Relaxed surfaces of KGa2TiSbO8 (P42/m)

Miller indices refer to the conventional cell with roughly a = 10.1 Å, c = 6.0 Å. A slab's termination, or an adsorbate's site, needn't be the most stable one. Unless it was free, the lattice is the bulk crystal's, which may come from another functional.

A (122) slab (40 Ga, 20 K, 160 O, 20 Sb and 20 Ti atoms), relaxed in r2SCAN with the first 84 atoms held:
260
Lattice="11.7543 0 0 -3.1211 20.8051 0 0 0 27.7515" pbc="T T F"
Sb 2.625 3.626 11.816
Ga 7.722 8.835 11.807
Ti 1.078 13.984 11.836
Ga 6.155 19.24 11.817
O 2.595 1.749 12.281
O 10.044 5.329 12.335
O 7.703 6.963 12.315
O 1.076 12.158 12.305
O 8.44 15.64 12.331
O 6.168 17.355 12.273
O 5.02 0.111 12.364
O 0.756 3.933 12.431
O 5.869 9.15 12.407
O 3.442 10.521 12.392
O -0.779 14.325 12.39
O 4.309 19.505 12.42
O 0.048 0.611 12.848
O 7.582 4.415 12.846
O 5.155 5.786 12.831
O -1.486 11.003 12.807
O 3.594 16.235 12.818
O 9.948 2.777 12.933
O 3.321 7.973 12.924
O 0.98 9.606 12.903
O 6.004 14.825 12.874
O -0.537 20.101 12.907
O 8.429 13.187 12.957
O 1.735 18.386 12.965
Ti 9.946 0.952 13.402
Ga 3.302 6.1 13.431
Sb 8.399 11.31 13.422
Ga 1.748 16.5 13.421
O 3.006 4.098 13.736
O 8.115 9.378 13.743
O 6.478 19.819 13.686
Ga 1.727 0.85 13.791
Ti 6.77 6.026 13.772
Ga 0.16 11.255 13.801
O 1.428 14.507 13.763
Sb 5.251 16.45 13.792
K 5.512 2.59 13.876
K -1.145 7.792 13.876
K 3.951 12.993 13.876
K -2.706 18.194 13.876
O 8.018 1.083 14.016
Ga 9.297 4.331 13.96
Sb 2.652 9.535 13.96
O 6.475 11.478 13.988
Ga 7.743 14.731 13.95
O -0.212 16.607 14.009
Ti 1.132 19.959 13.98
O 1.425 6.167 14.066
Ti 1.078 4.229 14.349
Ga 6.155 9.486 14.33
Sb -0.496 14.676 14.33
Ga 4.601 19.885 14.32
O 1.076 2.403 14.819
O 8.44 5.885 14.845
O 6.168 7.6 14.787
O -0.526 12.799 14.795
O 6.923 16.379 14.848
O 4.581 18.013 14.828
O 3.442 0.766 14.905
O 10.976 4.57 14.904
O 4.309 9.75 14.933
O 1.899 11.161 14.878
O 9.389 14.983 14.945
O 2.748 20.2 14.921
O 10.268 1.248 15.32
O 3.594 6.48 15.332
O 2.034 16.836 15.344
O 6.004 5.07 15.387
O -0.537 10.346 15.42
O 8.682 11.661 15.361
O 6.827 13.827 15.446
O 4.461 15.465 15.36
O 0.2 19.023 15.437
O -2.141 20.656 15.417
O 8.429 3.432 15.47
O 1.735 8.631 15.478
Sb 8.399 1.555 15.935
Ga 1.748 6.745 15.934
Ti 6.825 12.002 15.915
Ga 0.181 17.15 15.945
O 6.317 6.674 7.848
O 4.14 8.587 7.813
O 1.469 9.581 7.766
O -0.291 11.889 7.843
O 9.334 13.752 7.781
O 6.723 14.846 7.778
O 2.829 19.154 7.829
O 10.697 3.169 7.901
O 8.177 4.493 7.912
O 1.264 1.428 8.029
K 7.383 11.864 8.006
O 4.636 16.959 7.972
K 0.904 17.27 8
O 0.03 20.009 7.964
K 8.849 1.193 8.281
O -2.481 18.697 8.298
O -0.93 8.25 8.352
Sb -0.248 10.071 8.435
Ti -1.662 20.455 8.4
Ga 6.435 4.846 8.502
O 4.426 13.369 8.463
Ga 5.006 15.229 8.507
O 5.965 2.911 8.631
K 2.319 6.183 8.588
Ti 9.78 4.448 8.722
Ga 3.015 9.717 8.802
Sb 8.325 15.052 8.805
Sb 5.654 8.078 8.921
Ti 4.185 18.433 8.861
Ga 1.67 20.267 8.85
Ga 0.556 2.865 8.99
O 9.52 10.319 9.035
Ga -0.978 13.263 8.954
O 2.79 15.31 9.033
O 4.523 4.906 9.074
O 7.913 20.667 9.082
Sb 2.701 13.394 9.347
Ga 7.732 18.699 9.317
Ga 9.293 8.148 9.436
Ti 4.39 2.921 9.456
O 2.591 11.472 9.602
O 4.166 1.08 9.745
O 9.289 6.302 9.746
O 7.406 8.55 9.703
O 7.665 16.713 9.715
O 5.858 18.907 9.687
O 2.354 3.321 9.842
O -0.166 4.595 9.787
O 0.74 13.634 9.805
O -1.729 15.135 9.83
O 4.995 9.811 9.881
O 3.395 20.324 9.942
O -1.504 20.651 10.344
O 9.107 3.725 10.394
O 6.697 5.239 10.363
O 0 10.353 10.365
O 7.575 14.135 10.374
O 5.142 15.49 10.395
O 3.29 17.706 10.398
O 0.967 19.302 10.435
O 4.769 7.324 10.478
O 2.479 9.026 10.455
O -1.834 12.571 10.483
O -0.19 2.137 10.563
Sb 11.5 0.246 10.918
Ga 4.858 5.453 10.943
Ti 9.851 10.729 10.854
Ga 3.28 15.867 10.919
O 9.557 8.753 11.204
K 5.67 12.305 11.192
O 3.008 13.782 11.239
K -0.965 17.506 11.184
O 8.065 19.088 11.245
Ga 3.26 0.189 11.292
K 7.241 1.836 11.272
O 4.601 3.422 11.295
Sb 8.388 5.402 11.273
K 0.538 6.93 11.326
Ga 1.674 10.582 11.299
Ti 6.797 15.826 11.274
Ga 10.887 3.709 11.439
Sb 2.665 19.319 11.442
O 9.577 0.398 11.513
O 2.928 5.548 11.507
Ti 4.282 8.986 11.464
O 7.992 10.831 11.512
Ga 9.304 14.118 11.475
O 1.433 15.869 11.568
O 1.447 4.783 16.239
O 6.469 10.116 16.184
O -0.089 15.154 16.239
O 4.975 20.437 16.245
Ga 0.137 1.472 16.312
Sb 5.238 6.666 16.31
Ga -1.401 11.867 16.277
Ti 3.621 16.999 16.287
K 7.365 19.055 16.425
O 6.423 1.758 16.457
K 3.783 3.344 16.479
Ga 7.764 4.991 16.459
O -0.162 6.898 16.507
Ti 1.105 10.16 16.478
O 4.894 12.204 16.512
Ga 6.229 15.403 16.453
O -1.654 17.233 16.547
Sb -0.485 20.584 16.479
K 8.868 8.48 16.568
K 2.232 13.68 16.56
Sb -0.476 4.934 16.833
Ga 4.623 10.119 16.833
Ga 3.045 20.532 16.808
Ti -1.948 15.257 16.897
O 11.214 3.043 17.189
O 6.936 6.684 17.316
O 9.736 13.415 17.268
O 5.424 16.96 17.296
O 3.134 18.662 17.274
O 1.917 1.455 17.358
O 9.407 5.334 17.408
O 4.613 8.279 17.354
O 2.761 10.495 17.356
O 0.328 11.85 17.378
O 7.902 15.633 17.386
O 1.206 20.746 17.388
O 4.508 5.661 17.81
O 8.67 1.86 17.909
O 9.632 10.85 17.921
O 7.163 12.352 17.946
O 2.908 16.174 17.87
O 11.19 0.585 17.965
O 6.858 4.1 18.007
O 0.238 9.272 18.037
O 0.497 17.436 18.049
O -1.386 19.684 18.005
O 2.045 7.079 18.065
O 5.312 14.514 18.149
Ti 6.634 2.26 18.296
Ga -1.391 17.837 18.316
Ga 0.171 7.286 18.434
Sb 5.202 12.591 18.404
O 6.501 0.275 18.677
O -0.01 5.318 18.669
O 5.113 10.675 18.719
O -1.617 15.666 18.716
Ga 10.468 2.315 18.762
Ga 8.881 12.723 18.797
Sb 2.248 17.907 18.831
Ga 6.232 5.719 18.901
Ti 3.718 7.552 18.891
Sb -0.422 10.934 18.946
Ga 4.888 16.268 18.95
Ti 1.244 0.733 19.03
O 5.059 2.27 19.121
Ga 4.589 0.334 19.25
Ga 2.897 10.756 19.244
K 5.583 19.803 19.163
O 3.476 12.616 19.289
Sb 8.151 15.914 19.316
Ti 9.564 5.531 19.352
O 8.833 17.736 19.4
K 2.175 3.988 19.471
O 10.384 7.288 19.453
O 9.76 3.753 19.723
K 0.52 14.121 19.746
O 2.847 0.688 19.84
O 7.873 5.977 19.788
K 6.998 8.715 19.752
O 3.267 9.026 19.779
O 0.327 2.011 19.85
O 5.074 6.832 19.923
O 8.194 14.097 19.908
O 3.763 17.399 19.938
O 1.586 19.312 19.904
O 1.18 11.14 19.973
O -1.431 12.233 19.97
O 6.434 16.404 19.985
